Relaxed structures: Cu3Au(111) on Si-ended La2SiO5(010) (X1 oxyorthosilicate structure)

The metal film is strained to fit the substrate, and the learned potential PET-MAD placed it. DFT then relaxed the substrate's upper half and the film's two nearest planes, with the rest of the film rigid.

The interface (20 Au, 60 Cu, 32 La, 80 O and 16 Si atoms), relaxed in r2SCAN+rVV10:
208
Lattice="-2.9526 8.806 0 -14.0626 0 0 0 0 33.5893" pbc="T T F"
O -13.919 1.628 5.527
O -6.888 1.628 5.527
O -11.511 3.244 5.532
O -4.48 3.244 5.532
La -13.832 4.058 5.5
La -6.801 4.058 5.5
O -15.733 5.213 5.527
O -8.702 5.213 5.527
La -11.709 1.111 5.811
La -4.678 1.111 5.811
O -12.868 8.275 6.487
O -5.837 8.275 6.487
La -10.128 4.529 7.015
La -3.097 4.529 7.015
O -12.559 5.578 7.096
O -5.528 5.578 7.096
La -8.105 1.136 7.429
La -1.074 1.136 7.429
O -14.883 3.433 7.473
O -7.852 3.433 7.473
Si -12.607 7.134 7.601
Si -5.576 7.134 7.601
O -10.312 1.999 7.805
O -3.28 1.999 7.805
O -12.678 1.006 8.055
O -5.646 1.006 8.055
O -11.203 7.541 8.376
O -4.171 7.541 8.376
O -13.745 7.122 8.813
O -6.714 7.122 8.813
Si -11.496 1.809 8.922
Si -4.465 1.809 8.922
La -13.957 4.657 9.191
La -6.926 4.657 9.191
O -9.189 5.478 9.228
O -2.157 5.478 9.228
O -11.879 3.332 9.354
O -4.848 3.332 9.354
La -16.01 7.829 9.542
La -8.979 7.829 9.542
O -7.747 0.836 10.131
O -0.716 0.836 10.131
O -11.19 0.88 10.206
O -4.158 0.88 10.206
La -12.507 7.848 10.911
La -5.475 7.848 10.911
O -15.148 3.371 11.02
O -8.116 3.371 11.02
La -10.441 4.504 10.999
La -3.409 4.504 10.999
O -12.673 5.478 11.103
O -5.642 5.478 11.103
Si -7.934 1.794 11.424
Si -0.902 1.794 11.424
O -10.307 7.014 11.508
O -3.276 7.014 11.508
O -14.865 7.628 11.762
O -7.834 7.628 11.762
O -9.19 1.211 12.289
O -2.159 1.211 12.289
O -13.736 1.808 12.521
O -6.705 1.808 12.521
Si -16.12 7.032 12.609
Si -9.089 7.032 12.609
O -11.322 3.415 12.963
O -4.301 3.41 12.965
La -13.593 4.347 12.97
La -6.557 4.347 12.984
La -11.506 1.018 13.052
La -4.481 1.015 13.063
O -8.892 5.483 13.068
O -1.866 5.478 13.052
O -12.934 7.92 13.87
O -5.968 7.914 13.927
O -16.41 7.976 13.876
O -9.375 7.99 13.866
La -7.992 1.145 14.693
La -0.942 1.166 14.692
O -14.832 3.544 14.778
O -7.779 3.528 14.817
O -12.238 5.481 14.814
O -5.187 5.488 14.819
La -10.084 4.202 14.859
La -3.06 4.205 14.858
O -12.638 1.237 15.221
Si -12.568 7.047 15.168
Si -5.546 7.04 15.21
O -5.627 1.232 15.265
O -3.163 1.745 15.367
O -10.202 1.754 15.362
O -11.369 7.799 16.012
O -4.361 7.826 16.045
La -16.012 7.514 16.235
La -8.946 7.51 16.208
Si -11.547 1.745 16.293
Si -4.491 1.698 16.311
O -13.763 6.924 16.299
O -6.72 6.851 16.355
O -9.162 5.254 16.82
O -2.151 5.261 16.81
O -11.592 3.245 16.899
O -4.582 3.185 16.93
La -6.766 4.416 16.943
La -13.797 4.468 16.901
O -14.407 1.976 17.067
O -7.602 1.817 17.175
O -4.558 0.545 17.494
O -11.616 0.625 17.507
O -5.05 5.558 18.327
O -12.106 5.657 18.354
La -12.259 7.922 18.426
O -16.654 8.049 18.438
O -9.604 8.005 18.417
La -5.217 7.84 18.503
Si -14.722 2.125 18.645
La -10.305 4.441 18.743
Si -7.66 2.051 18.771
La -3.272 4.307 18.755
Si -5.473 0.203 18.898
Si -12.542 0.275 18.902
O -14.909 3.718 18.931
O -7.898 3.644 18.998
O -1.975 1.323 19.086
O -13.293 1.634 19.432
O -6.135 1.623 19.395
O -8.774 1.157 19.52
O -7.272 8.328 19.767
O -14.313 8.457 19.767
Cu -8.745 0.895 21.558
Au -5.644 4.447 21.616
Cu -4.202 0.029 21.695
Au -1.67 0.879 21.661
Cu -6.085 1.798 21.682
Cu -13.234 1.911 21.677
Au -10.712 2.745 21.653
Cu -15.209 3.551 21.685
Cu -8.205 3.671 21.65
Cu -12.724 4.43 21.719
Au -14.731 6.13 21.666
Au -9.74 7.893 21.681
Cu -14.108 8.786 21.698
Cu -3.683 2.657 21.77
Cu -10.145 5.311 21.782
Cu -3.174 5.326 21.763
Cu -7.739 6.121 21.753
Cu -12.199 7.043 21.771
Cu -5.056 7.012 21.796
Cu -2.737 7.797 21.763
Au -12.749 0.322 23.747
Cu -10.229 1.17 23.734
Au -7.73 2.075 23.72
Cu -5.717 0.328 23.759
Cu -3.224 1.182 23.779
Cu -14.739 2.089 23.767
Cu -12.238 2.939 23.796
Cu -5.221 2.957 23.786
Cu -9.707 3.817 23.823
Au -2.673 3.832 23.831
Cu -14.219 4.713 23.794
Cu -7.192 4.705 23.782
Au -11.711 5.592 23.845
Cu -4.703 5.565 23.846
Cu -16.205 6.479 23.832
Cu -9.194 6.512 23.837
Cu -13.718 7.36 23.794
Au -6.678 7.357 23.797
Cu -11.22 8.283 23.779
Cu -4.167 8.285 23.818
Cu -7.251 0.622 25.901
Cu -0.219 0.622 25.901
Cu -11.765 1.503 25.901
Au -4.733 1.503 25.902
Cu -9.247 2.384 25.901
Cu -2.216 2.384 25.901
Au -13.761 3.264 25.902
Cu -6.73 3.264 25.901
Cu -11.244 4.145 25.901
Cu -4.213 4.145 25.901
Au -8.727 5.025 25.902
Cu -1.696 5.025 25.901
Cu -13.241 5.906 25.901
Cu -6.21 5.906 25.901
Cu -10.724 6.787 25.901
Au -3.692 6.787 25.902
Cu -15.238 7.667 25.901
Cu -8.206 7.667 25.901
Au -12.721 8.548 25.902
Cu -5.689 8.548 25.901
Cu -11.272 0.035 28.047
Cu -4.241 0.035 28.047
Cu -8.755 0.916 28.047
Au -1.724 0.916 28.047
Cu -13.269 1.796 28.047
Cu -6.238 1.796 28.047
Au -10.752 2.677 28.047
Cu -3.721 2.677 28.047
Cu -8.235 3.558 28.047
Cu -1.203 3.558 28.047
Cu -12.749 4.438 28.047
Au -5.718 4.438 28.047
Cu -10.232 5.319 28.047
Cu -3.2 5.319 28.047
Au -14.746 6.2 28.047
Cu -7.714 6.2 28.047
Cu -12.228 7.08 28.047
Cu -5.197 7.08 28.047
Au -9.711 7.961 28.047
Cu -2.68 7.961 28.047

The substrate's slab alone (32 La, 80 O and 16 Si atoms), relaxed in r2SCAN+rVV10:
128
Lattice="-2.9526 8.806 0 -14.0626 0 0 0 0 33.5893" pbc="T T F"
O -13.919 1.628 5.527
O -6.888 1.628 5.527
O -11.511 3.244 5.532
O -4.48 3.244 5.532
La -13.832 4.058 5.5
La -6.801 4.058 5.5
O -15.733 5.213 5.527
O -8.702 5.213 5.527
La -11.709 1.111 5.811
La -4.678 1.111 5.811
O -12.868 8.275 6.487
O -5.837 8.275 6.487
La -10.128 4.529 7.015
La -3.097 4.529 7.015
O -12.559 5.578 7.096
O -5.528 5.578 7.096
La -8.105 1.136 7.429
La -1.074 1.136 7.429
O -14.883 3.433 7.473
O -7.852 3.433 7.473
Si -12.607 7.134 7.601
Si -5.576 7.134 7.601
O -10.312 1.999 7.805
O -3.28 1.999 7.805
O -12.678 1.006 8.055
O -5.646 1.006 8.055
O -11.203 7.541 8.376
O -4.171 7.541 8.376
O -13.745 7.122 8.813
O -6.714 7.122 8.813
Si -11.496 1.809 8.922
Si -4.465 1.809 8.922
La -13.957 4.657 9.191
La -6.926 4.657 9.191
O -9.189 5.478 9.228
O -2.157 5.478 9.228
O -11.879 3.332 9.354
O -4.848 3.332 9.354
La -16.01 7.829 9.542
La -8.979 7.829 9.542
O -7.747 0.836 10.131
O -0.716 0.836 10.131
O -11.19 0.88 10.206
O -4.158 0.88 10.206
La -12.507 7.848 10.911
La -5.475 7.848 10.911
O -15.148 3.371 11.02
O -8.116 3.371 11.02
La -10.441 4.504 10.999
La -3.409 4.504 10.999
O -12.673 5.478 11.103
O -5.642 5.478 11.103
Si -7.934 1.794 11.424
Si -0.902 1.794 11.424
O -10.307 7.014 11.508
O -3.276 7.014 11.508
O -14.865 7.628 11.762
O -7.834 7.628 11.762
O -9.19 1.211 12.289
O -2.159 1.211 12.289
O -13.736 1.808 12.521
O -6.705 1.808 12.521
Si -16.12 7.032 12.609
Si -9.089 7.032 12.609
O -11.328 3.41 12.952
O -4.298 3.409 12.95
La -13.59 4.354 12.979
La -6.559 4.353 12.979
O -8.897 5.468 13.026
O -1.866 5.468 13.024
La -11.506 1.003 13.064
La -4.476 1.003 13.062
O -12.971 7.899 13.872
O -5.951 7.894 13.877
O -16.409 7.956 13.888
O -9.378 7.957 13.886
La -7.97 1.168 14.708
La -0.934 1.17 14.707
O -14.823 3.549 14.776
O -7.791 3.549 14.782
La -10.085 4.198 14.82
La -3.054 4.197 14.82
O -12.22 5.493 14.826
O -5.186 5.49 14.826
O -12.629 1.222 15.218
O -5.6 1.221 15.218
Si -5.557 7.049 15.187
Si -12.586 7.053 15.184
O -10.19 1.735 15.391
O -3.156 1.731 15.386
O -11.411 7.841 16.029
O -4.383 7.842 16.03
Si -11.546 1.707 16.31
Si -4.509 1.696 16.307
O -13.778 6.897 16.319
O -6.743 6.885 16.326
La -16.043 7.523 16.285
La -9.008 7.527 16.281
O -9.198 5.235 16.8
O -2.166 5.23 16.796
O -11.594 3.225 16.884
O -4.565 3.211 16.885
La -13.782 4.444 16.919
La -6.748 4.435 16.921
O -14.397 1.978 17.074
O -7.391 1.954 17.082
O -11.66 0.595 17.52
O -4.623 0.576 17.508
O -12.011 5.611 18.454
O -4.975 5.591 18.453
La -5.343 7.935 18.464
O -16.72 8.023 18.465
La -12.383 7.955 18.465
O -9.675 8.011 18.471
La -10.268 4.305 18.624
La -3.24 4.258 18.63
Si -14.696 2.108 18.672
Si -7.65 2.094 18.686
O -14.884 3.724 18.915
O -7.852 3.71 18.916
Si -12.565 0.203 18.973
Si -5.517 0.193 18.97
O -1.995 1.37 19.089
O -8.973 1.328 19.155
O -6.229 1.588 19.443
O -13.298 1.583 19.458
O -14.356 8.274 19.755
O -7.306 8.264 19.752

The substrate's slab alone (32 La, 80 O and 16 Si atoms), relaxed in r2SCAN+rVV10:
128
Lattice="-2.9526 8.806 0 -14.0626 0 0 0 0 33.5893" pbc="T T F"
O -13.919 1.628 5.527
O -6.888 1.628 5.527
O -11.511 3.244 5.532
O -4.48 3.244 5.532
La -13.832 4.058 5.5
La -6.801 4.058 5.5
O -15.733 5.213 5.527
O -8.702 5.213 5.527
La -11.709 1.111 5.811
La -4.678 1.111 5.811
O -12.868 8.275 6.487
O -5.837 8.275 6.487
La -10.128 4.529 7.015
La -3.097 4.529 7.015
O -12.559 5.578 7.096
O -5.528 5.578 7.096
La -8.105 1.136 7.429
La -1.074 1.136 7.429
O -14.883 3.433 7.473
O -7.852 3.433 7.473
Si -12.607 7.134 7.601
Si -5.576 7.134 7.601
O -10.312 1.999 7.805
O -3.28 1.999 7.805
O -12.678 1.006 8.055
O -5.646 1.006 8.055
O -11.203 7.541 8.376
O -4.171 7.541 8.376
O -13.745 7.122 8.813
O -6.714 7.122 8.813
Si -11.496 1.809 8.922
Si -4.465 1.809 8.922
La -13.957 4.657 9.191
La -6.926 4.657 9.191
O -9.189 5.478 9.228
O -2.157 5.478 9.228
O -11.879 3.332 9.354
O -4.848 3.332 9.354
La -16.01 7.829 9.542
La -8.979 7.829 9.542
O -7.747 0.836 10.131
O -0.716 0.836 10.131
O -11.19 0.88 10.206
O -4.158 0.88 10.206
La -12.507 7.848 10.911
La -5.475 7.848 10.911
O -15.148 3.371 11.02
O -8.116 3.371 11.02
La -10.441 4.504 10.999
La -3.409 4.504 10.999
O -12.673 5.478 11.103
O -5.642 5.478 11.103
Si -7.934 1.794 11.424
Si -0.902 1.794 11.424
O -10.307 7.014 11.508
O -3.276 7.014 11.508
O -14.865 7.628 11.762
O -7.834 7.628 11.762
O -9.19 1.211 12.289
O -2.159 1.211 12.289
O -13.736 1.808 12.521
O -6.705 1.808 12.521
Si -16.12 7.032 12.609
Si -9.089 7.032 12.609
O -11.326 3.406 12.947
O -4.294 3.406 12.947
La -13.592 4.35 12.976
La -6.56 4.35 12.976
O -8.899 5.467 13.023
O -1.868 5.467 13.023
La -11.502 1.004 13.056
La -4.471 1.004 13.056
O -12.969 7.897 13.86
O -5.938 7.897 13.86
O -16.408 7.958 13.886
O -9.377 7.958 13.886
La -7.972 1.167 14.703
La -0.941 1.167 14.703
O -14.831 3.549 14.776
O -7.799 3.549 14.776
La -10.09 4.194 14.817
La -3.059 4.194 14.817
O -12.227 5.489 14.815
O -5.195 5.489 14.815
O -12.635 1.227 15.206
O -5.604 1.227 15.206
Si -12.592 7.05 15.172
Si -5.561 7.05 15.172
O -10.194 1.726 15.393
O -3.163 1.726 15.393
O -11.421 7.838 16.022
O -4.39 7.838 16.022
Si -11.556 1.7 16.305
Si -4.524 1.7 16.305
O -13.786 6.893 16.306
O -6.755 6.893 16.306
La -16.053 7.525 16.282
La -9.022 7.525 16.282
O -9.209 5.231 16.797
O -2.178 5.231 16.797
O -11.603 3.217 16.881
O -4.571 3.217 16.881
La -13.79 4.44 16.916
La -6.759 4.44 16.916
O -14.407 1.969 17.07
O -7.376 1.969 17.07
O -11.684 0.584 17.51
O -4.653 0.584 17.51
O -12.027 5.598 18.441
O -4.995 5.598 18.441
La -12.403 7.945 18.45
La -5.372 7.945 18.45
O -16.734 8.008 18.465
O -9.703 8.008 18.465
La -10.286 4.278 18.614
La -3.255 4.278 18.614
Si -14.707 2.101 18.667
Si -7.676 2.101 18.667
O -14.897 3.717 18.907
O -7.865 3.717 18.907
Si -12.579 0.193 18.97
Si -5.548 0.193 18.97
O -9.032 1.357 19.087
O -2.001 1.357 19.087
O -13.31 1.575 19.454
O -6.279 1.575 19.454
O -14.359 8.275 19.747
O -7.327 8.275 19.747

The strained film alone (20 Au and 60 Cu atoms), relaxed in r2SCAN+rVV10:
80
Lattice="-2.9526 8.806 0 -14.0626 0 0 0 0 33.5893" pbc="T T F"
Au -2.008 0.64 22.042
Au -11.036 2.401 22.042
Au -6.001 4.162 22.042
Au -15.029 5.923 22.042
Au -9.995 7.685 22.042
Cu -9.089 0.58 22.145
Cu -6.461 1.51 22.147
Cu -13.574 1.59 22.145
Cu -4.055 2.341 22.145
Cu -1.426 3.271 22.147
Cu -8.54 3.351 22.145
Cu -13.083 4.103 22.145
Cu -10.454 5.032 22.147
Cu -3.505 5.112 22.145
Cu -8.048 5.864 22.145
Cu -5.42 6.793 22.147
Cu -12.534 6.873 22.145
Cu -3.014 7.625 22.145
Cu -14.448 8.554 22.147
Cu -7.499 8.634 22.145
Cu -6.057 0.041 24.22
Au -13.077 0.054 24.216
Cu -3.511 0.932 24.221
Cu -10.565 0.954 24.22
Au -8.042 1.816 24.216
Cu -1.022 1.802 24.22
Cu -12.539 2.694 24.221
Cu -5.531 2.715 24.22
Cu -10.05 3.563 24.22
Au -3.008 3.577 24.216
Cu -14.559 4.476 24.22
Cu -7.505 4.455 24.221
Au -12.036 5.338 24.216
Cu -5.016 5.325 24.22
Cu -9.524 6.237 24.22
Cu -2.47 6.216 24.221
Cu -14.044 7.086 24.22
Au -7.001 7.099 24.216
Cu -11.498 7.977 24.221
Cu -4.49 7.998 24.22
Cu -7.564 0.352 26.338
Cu -0.533 0.352 26.338
Cu -12.078 1.233 26.338
Au -5.047 1.233 26.339
Cu -9.561 2.113 26.338
Cu -2.53 2.113 26.338
Au -14.075 2.994 26.339
Cu -7.044 2.994 26.338
Cu -11.558 3.874 26.338
Cu -4.526 3.874 26.338
Au -9.04 4.755 26.339
Cu -2.009 4.755 26.338
Cu -13.555 5.636 26.338
Cu -6.523 5.636 26.338
Cu -11.037 6.516 26.338
Au -4.006 6.516 26.339
Cu -15.551 7.397 26.338
Cu -8.52 7.397 26.338
Au -13.034 8.277 26.339
Cu -6.003 8.277 26.338
Cu -9.069 0.645 28.484
Au -2.037 0.645 28.484
Cu -13.583 1.526 28.484
Cu -6.552 1.526 28.484
Au -11.066 2.407 28.484
Cu -4.034 2.407 28.484
Cu -8.548 3.287 28.484
Cu -1.517 3.287 28.484
Cu -13.062 4.168 28.484
Au -6.031 4.168 28.484
Cu -10.545 5.048 28.484
Cu -3.514 5.048 28.484
Au -15.059 5.929 28.484
Cu -8.028 5.929 28.484
Cu -12.542 6.81 28.484
Cu -5.511 6.81 28.484
Au -10.025 7.69 28.484
Cu -2.993 7.69 28.484
Cu -14.539 8.571 28.484
Cu -7.507 8.571 28.484
